Relaxed structures: P6/mmm NbAu2(10-10) on P-3m1 SrMg2N2(10-11)

4 cells of NbAu2(10-10) on 2 of SrMg2N2(10-11), with [1-21-6] along [1-210]; the film is strained by +4.7% and −4.4% in the plane and +0.5% along its normal. The learned potential PET-MAD placed the film on the substrate, for up to three pairs of terminations. DFT then relaxed up to 6 Å on each side of the interface, with the rest of the substrate held and the rest of the film rigid, and the same atoms of each slab alone.

The interface (24 Au, 28 Mg, 28 N, 12 Nb and 14 Sr atoms), relaxed in r2SCAN+rVV10:
106
Lattice="-7.2053 0 0 -1.8013 -7.0607 0 0 0 44.8" pbc="T T F"
Mg -5.408 -4.285 7.096
Mg -1.805 -4.285 7.096
N -7.208 -3.344 7.603
N -3.605 -3.344 7.603
Sr -5.401 -1.145 7.558
Sr -1.798 -1.145 7.558
N -5.406 -6.245 8.007
N -1.803 -6.245 8.007
Mg -7.209 -5.318 8.687
Mg -3.606 -5.318 8.687
Mg -7.206 -2.837 9.682
Mg -3.604 -2.837 9.682
N -5.405 -1.889 10.372
N -1.802 -1.889 10.372
Sr -5.404 -6.932 10.563
Sr -1.802 -6.932 10.563
N -7.205 -4.833 10.742
N -3.603 -4.833 10.742
Mg -5.405 -3.877 11.38
Mg -1.802 -3.877 11.38
Mg -5.404 -1.472 12.514
Mg -1.801 -1.472 12.514
N -7.205 -0.509 13.199
N -3.603 -0.509 13.199
Sr -7.205 -5.515 13.346
Sr -3.603 -5.515 13.346
N -5.404 -3.459 13.493
N -1.801 -3.459 13.493
Mg -7.205 -2.497 14.178
Mg -3.603 -2.497 14.178
Mg -7.205 -0.094 15.313
Mg -3.603 -0.094 15.313
N -7.205 -6.191 15.998
N -3.603 -6.191 15.998
Sr -5.404 -4.136 16.145
Sr -1.801 -4.136 16.145
N -7.205 -2.081 16.292
N -3.603 -2.081 16.292
Mg -5.404 -1.118 16.977
Mg -1.801 -1.118 16.977
Mg -7.205 -5.776 18.112
Mg -3.603 -5.776 18.112
N -5.404 -4.812 18.797
N -1.801 -4.812 18.797
Sr -7.205 -2.757 18.944
Sr -3.603 -2.757 18.944
N -5.404 -0.702 19.091
N -1.801 -0.702 19.091
Mg -5.404 -6.8 19.776
Mg -1.801 -6.8 19.776
Mg -5.399 -4.404 20.925
Mg -1.807 -4.387 20.889
N -3.579 -3.427 21.613
N -7.212 -3.493 21.662
Sr -5.395 -1.364 21.692
Sr -1.77 -1.417 21.85
N -5.403 -6.36 21.899
N -1.821 -6.4 21.864
Mg -7.276 -5.489 22.519
Mg -3.558 -5.42 22.534
Mg -6.791 -3.226 23.739
Mg -3.725 -3.013 23.778
N -5.4 -1.848 24.111
Sr -5.487 -6.965 24.488
N -3.48 -4.953 24.585
Sr -7.204 -0.081 24.645
N -7.211 -4.999 24.817
N -2.052 -1.913 24.787
Mg -1.712 -3.925 25.396
Mg -5.282 -2.428 26.062
Nb -3.997 -4.963 26.47
Nb -6.791 -5.13 26.807
Nb -2.301 -1.522 26.831
Nb -2.217 -6.702 27.581
Au -7.124 -2.497 27.818
Au -4.995 -0.669 27.803
Au -2.077 -4.051 28.258
Au -4.73 -6.331 28.678
Au -5.782 -4.037 29.641
Au -3.608 -2.299 29.631
Au -7.847 -5.968 29.713
Au -1.121 -0.958 29.776
Nb -3.225 -5.102 30.968
Nb -1.098 -3.443 31.111
Nb -5.939 -1.567 31.146
Nb -5.594 -6.949 31.218
Au -8.022 -6.026 32.376
Au -5.77 -4.26 32.376
Au -3.518 -2.495 32.376
Au -1.267 -0.73 32.376
Au -4.414 -6.021 33.827
Au -2.162 -4.255 33.827
Au -7.116 -2.49 33.827
Au -4.864 -0.725 33.827
Nb -1.942 -6.904 34.998
Nb -6.896 -5.139 34.998
Nb -4.644 -3.373 34.998
Nb -2.392 -1.608 34.998
Au -4.422 -6.046 36.549
Au -2.17 -4.281 36.549
Au -7.124 -2.515 36.549
Au -4.872 -0.75 36.549
Au -1.957 -6.941 37.699
Au -6.911 -5.176 37.699
Au -4.659 -3.411 37.699
Au -2.407 -1.646 37.699

The strained slab of P6/mmm NbAu2(10-10) alone (24 Au and 12 Nb atoms), relaxed in r2SCAN+rVV10:
36
Lattice="-7.2053 0 0 -1.8013 -7.0607 0 0 0 24" pbc="T T F"
Nb -1.843 -6.857 6.761
Nb -6.797 -5.092 6.761
Nb -4.545 -3.327 6.761
Nb -2.294 -1.562 6.761
Au -4.32 -5.975 7.632
Au -2.068 -4.209 7.632
Au -7.022 -2.444 7.632
Au -4.771 -0.679 7.632
Au -7.923 -5.975 9.227
Au -5.671 -4.209 9.227
Au -3.42 -2.444 9.227
Au -1.168 -0.679 9.227
Nb -5.446 -6.857 10.527
Nb -3.195 -5.092 10.527
Nb -0.943 -3.327 10.527
Nb -5.896 -1.562 10.527
Au -7.923 -5.976 11.881
Au -5.672 -4.21 11.881
Au -3.42 -2.445 11.881
Au -1.169 -0.68 11.881
Au -4.316 -5.971 13.333
Au -2.064 -4.205 13.333
Au -7.018 -2.44 13.333
Au -4.766 -0.675 13.333
Nb -1.844 -6.854 14.504
Nb -6.797 -5.089 14.504
Nb -4.546 -3.324 14.504
Nb -2.294 -1.558 14.504
Au -4.324 -5.996 16.055
Au -2.072 -4.231 16.055
Au -7.026 -2.466 16.055
Au -4.774 -0.7 16.055
Au -1.859 -6.892 17.204
Au -6.813 -5.127 17.204
Au -4.561 -3.361 17.204
Au -2.309 -1.596 17.204

The interface (24 Au, 28 Mg, 28 N, 12 Nb and 14 Sr atoms), relaxed in r2SCAN+rVV10:
106
Lattice="-7.2053 0 0 -1.8013 -7.0607 0 0 0 44.8" pbc="T T F"
Mg -5.408 -4.285 6.88
Mg -1.805 -4.285 6.88
Sr -5.401 -1.145 7.342
Sr -1.798 -1.145 7.342
N -7.208 -3.344 7.387
N -3.605 -3.344 7.387
N -5.406 -6.245 7.791
N -1.803 -6.245 7.791
Mg -7.209 -5.318 8.472
Mg -3.606 -5.318 8.472
Mg -7.206 -2.837 9.467
Mg -3.604 -2.837 9.467
N -5.405 -1.889 10.157
N -1.802 -1.889 10.157
Sr -5.404 -6.932 10.347
Sr -1.802 -6.932 10.347
N -7.205 -4.833 10.526
N -3.603 -4.833 10.526
Mg -5.405 -3.877 11.165
Mg -1.802 -3.877 11.165
Mg -5.404 -1.472 12.299
Mg -1.801 -1.472 12.299
N -7.205 -0.509 12.984
N -3.603 -0.509 12.984
Sr -7.205 -5.515 13.131
Sr -3.603 -5.515 13.131
N -5.404 -3.459 13.278
N -1.801 -3.459 13.278
Mg -7.205 -2.497 13.963
Mg -3.603 -2.497 13.963
Mg -7.205 -0.094 15.098
Mg -3.603 -0.094 15.098
N -7.205 -6.191 15.783
N -3.603 -6.191 15.783
Sr -5.404 -4.136 15.929
Sr -1.801 -4.136 15.929
N -7.205 -2.081 16.076
N -3.603 -2.081 16.076
Mg -5.404 -1.118 16.761
Mg -1.801 -1.118 16.761
Mg -7.205 -5.776 17.896
Mg -3.603 -5.776 17.896
N -5.404 -4.812 18.581
N -1.801 -4.812 18.581
Sr -7.205 -2.757 18.728
Sr -3.603 -2.757 18.728
N -5.404 -0.702 18.875
N -1.801 -0.702 18.875
Mg -5.404 -6.8 19.56
Mg -1.801 -6.8 19.56
Mg -5.416 -4.379 20.679
Mg -1.789 -4.395 20.714
N -3.605 -3.405 21.336
N -7.204 -3.44 21.423
Sr -1.822 -1.355 21.517
N -5.417 -6.391 21.64
Sr -5.389 -1.372 21.561
N -1.787 -6.387 21.68
Mg -3.652 -5.447 22.308
Mg -7.149 -5.441 22.369
Mg -3.543 -3.018 23.442
Mg -7.301 -3.03 23.559
N -1.831 -1.933 24.071
N -5.418 -2.096 24.192
Sr -0.006 0 24.235
N -3.644 -4.968 24.289
N -7.247 -4.955 24.488
Sr -3.514 -0.035 24.714
Mg -5.299 -4.066 25.074
Mg -1.976 -4.366 25.274
Au -1.589 -2.08 26.319
Au -5.806 -1.643 26.392
Au -6.922 -5.287 26.782
Au -2.397 -6.446 27.203
Nb -2.405 -3.781 28.537
Nb -4.667 -5.549 28.556
Nb -7.491 -1.922 28.651
Nb -5.229 -0.19 28.661
Au -4.92 -2.877 29.352
Au -7.153 -4.576 29.581
Au -2.756 -1.113 29.576
Au -2.235 -6.395 29.936
Au -5.834 -6.368 31.148
Au -3.667 -4.522 31.14
Au -1.361 -2.865 31.144
Au -6.202 -1.217 31.164
Nb -8.319 -5.513 32.49
Nb -6.068 -3.748 32.49
Nb -3.816 -1.983 32.49
Nb -1.564 -0.217 32.49
Au -5.843 -6.399 33.823
Au -3.591 -4.634 33.823
Au -1.34 -2.869 33.823
Au -6.293 -1.103 33.823
Au -2.218 -6.384 35.241
Au -7.172 -4.619 35.241
Au -4.92 -2.854 35.241
Au -2.668 -1.089 35.241
Nb -4.704 -5.505 36.522
Nb -2.452 -3.739 36.522
Nb -7.406 -1.974 36.522
Nb -5.154 -0.209 36.522
Au -2.221 -6.386 37.953
Au -7.174 -4.621 37.953
Au -4.923 -2.856 37.953
Au -2.671 -1.091 37.953

The strained slab of P6/mmm NbAu2(10-10) alone (24 Au and 12 Nb atoms), relaxed in r2SCAN+rVV10:
36
Lattice="-7.2053 0 0 -1.8013 -7.0607 0 0 0 24" pbc="T T F"
Au -2.241 -6.387 6.528
Au -7.195 -4.621 6.528
Au -4.943 -2.856 6.528
Au -2.692 -1.091 6.528
Nb -4.721 -5.505 7.988
Nb -2.469 -3.739 7.988
Nb -7.423 -1.974 7.988
Nb -5.171 -0.209 7.988
Au -2.242 -6.386 9.241
Au -7.196 -4.621 9.241
Au -4.944 -2.856 9.241
Au -2.693 -1.09 9.241
Au -5.848 -6.388 10.671
Au -3.597 -4.623 10.671
Au -1.345 -2.858 10.671
Au -6.299 -1.093 10.671
Nb -8.326 -5.506 11.997
Nb -6.074 -3.741 11.997
Nb -3.822 -1.976 11.997
Nb -1.571 -0.21 11.997
Au -5.85 -6.392 13.33
Au -3.598 -4.627 13.33
Au -1.346 -2.861 13.33
Au -6.3 -1.096 13.33
Au -2.225 -6.377 14.748
Au -7.178 -4.612 14.748
Au -4.927 -2.847 14.748
Au -2.675 -1.082 14.748
Nb -4.711 -5.497 16.029
Nb -2.459 -3.732 16.029
Nb -7.413 -1.967 16.029
Nb -5.161 -0.202 16.029
Au -2.227 -6.379 17.46
Au -7.181 -4.614 17.46
Au -4.929 -2.849 17.46
Au -2.678 -1.084 17.46

The interface (24 Au, 28 Mg, 28 N, 12 Nb and 14 Sr atoms), relaxed in r2SCAN+rVV10:
106
Lattice="-7.2053 0 0 -1.8013 -7.0607 0 0 0 44.8" pbc="T T F"
Mg -5.408 -4.285 7.222
Mg -1.805 -4.285 7.222
N -7.208 -3.344 7.729
N -3.605 -3.344 7.729
Sr -5.401 -1.145 7.684
Sr -1.798 -1.145 7.684
N -5.406 -6.245 8.133
N -1.803 -6.245 8.133
Mg -7.209 -5.318 8.814
Mg -3.606 -5.318 8.814
Mg -7.206 -2.837 9.809
Mg -3.604 -2.837 9.809
N -5.405 -1.889 10.499
N -1.802 -1.889 10.499
Sr -5.404 -6.932 10.689
Sr -1.802 -6.932 10.689
N -7.205 -4.833 10.868
N -3.603 -4.833 10.868
Mg -5.405 -3.877 11.507
Mg -1.802 -3.877 11.507
Mg -5.404 -1.472 12.641
Mg -1.801 -1.472 12.641
N -7.205 -0.509 13.326
N -3.603 -0.509 13.326
Sr -7.205 -5.515 13.473
Sr -3.603 -5.515 13.473
N -5.404 -3.459 13.62
N -1.801 -3.459 13.62
Mg -7.205 -2.497 14.305
Mg -3.603 -2.497 14.305
Mg -7.205 -0.094 15.44
Mg -3.603 -0.094 15.44
N -7.205 -6.191 16.125
N -3.603 -6.191 16.125
Sr -5.404 -4.136 16.272
Sr -1.801 -4.136 16.272
N -7.205 -2.081 16.419
N -3.603 -2.081 16.419
Mg -5.404 -1.118 17.104
Mg -1.801 -1.118 17.104
Mg -7.205 -5.776 18.238
Mg -3.603 -5.776 18.238
N -5.404 -4.812 18.923
N -1.801 -4.812 18.923
Sr -7.205 -2.757 19.07
Sr -3.603 -2.757 19.07
N -5.404 -0.702 19.217
N -1.801 -0.702 19.217
Mg -5.404 -6.8 19.902
Mg -1.801 -6.8 19.902
Mg -5.402 -4.385 21.026
Mg -1.802 -4.394 21.052
N -7.196 -3.424 21.69
N -3.616 -3.442 21.727
Sr -1.811 -1.36 21.881
Sr -5.405 -1.331 21.869
N -5.399 -6.401 22.006
N -1.799 -6.386 22.031
Mg -3.626 -5.462 22.695
Mg -7.17 -5.445 22.686
Mg -7.198 -2.982 23.767
Mg -3.699 -3.008 23.8
N -1.815 -2.079 24.403
N -5.435 -2.028 24.472
N -7.248 -4.944 24.709
Sr -8.904 -6.969 24.796
N -3.672 -4.952 24.764
Sr -3.501 -0.109 24.921
Mg -1.846 -4.058 25.293
Mg -5.541 -4.083 25.519
Au -1.149 -1.917 26.634
Au -5.533 -1.708 26.819
Au -3.658 -5.311 27.076
Au -6.36 -6.424 27.718
Au -8.194 -4.481 27.763
Au -3.151 -1.989 28.385
Au -0.305 -0.002 28.411
Au -5.492 -3.861 28.468
Nb -7.665 -2.579 29.702
Nb -4.689 -6.294 29.798
Nb -2.789 -4.528 29.806
Nb -5.403 -1.182 29.769
Au -7.376 -5.426 30.854
Au -5.195 -3.698 31.125
Au -2.879 -1.884 31.084
Au -0.566 -0.083 31.11
Au -3.778 -5.417 32.49
Au -1.526 -3.651 32.49
Au -6.48 -1.886 32.49
Au -4.228 -0.121 32.49
Nb -8.51 -6.299 33.807
Nb -6.259 -4.534 33.807
Nb -4.007 -2.768 33.807
Nb -1.755 -1.003 33.807
Au -3.779 -5.415 35.137
Au -1.528 -3.65 35.137
Au -6.481 -1.885 35.137
Au -4.23 -0.12 35.137
Au -7.383 -5.415 36.775
Au -5.131 -3.65 36.775
Au -2.879 -1.885 36.775
Au -0.628 -0.12 36.775
Nb -4.907 -6.299 37.574
Nb -2.656 -4.534 37.574
Nb -7.609 -2.768 37.574
Nb -5.358 -1.003 37.574

The strained slab of P6/mmm NbAu2(10-10) alone (24 Au and 12 Nb atoms), relaxed in r2SCAN+rVV10:
36
Lattice="-7.2053 0 0 -1.8013 -7.0607 0 0 0 24" pbc="T T F"
Au -4.93 -6.273 6.768
Au -2.676 -4.506 6.774
Au -7.632 -2.743 6.768
Au -5.378 -0.976 6.774
Au -7.405 -5.389 7.95
Au -5.154 -3.625 7.942
Au -2.901 -1.858 7.95
Au -0.651 -0.095 7.943
Nb -4.87 -6.222 9.425
Nb -2.732 -4.556 9.434
Nb -7.572 -2.692 9.425
Nb -5.434 -1.025 9.434
Au -7.404 -5.389 10.689
Au -5.153 -3.624 10.701
Au -2.901 -1.859 10.689
Au -0.65 -0.094 10.701
Au -3.798 -5.388 12.123
Au -1.546 -3.623 12.123
Au -6.5 -1.858 12.123
Au -4.248 -0.092 12.123
Nb -8.53 -6.27 13.44
Nb -6.279 -4.505 13.44
Nb -4.027 -2.74 13.44
Nb -1.776 -0.975 13.44
Au -3.799 -5.387 14.77
Au -1.548 -3.622 14.77
Au -6.501 -1.856 14.77
Au -4.25 -0.091 14.77
Au -7.403 -5.387 16.407
Au -5.151 -3.622 16.407
Au -2.9 -1.856 16.407
Au -0.648 -0.091 16.407
Nb -4.928 -6.27 17.207
Nb -2.676 -4.505 17.207
Nb -7.63 -2.74 17.207
Nb -5.378 -0.975 17.207
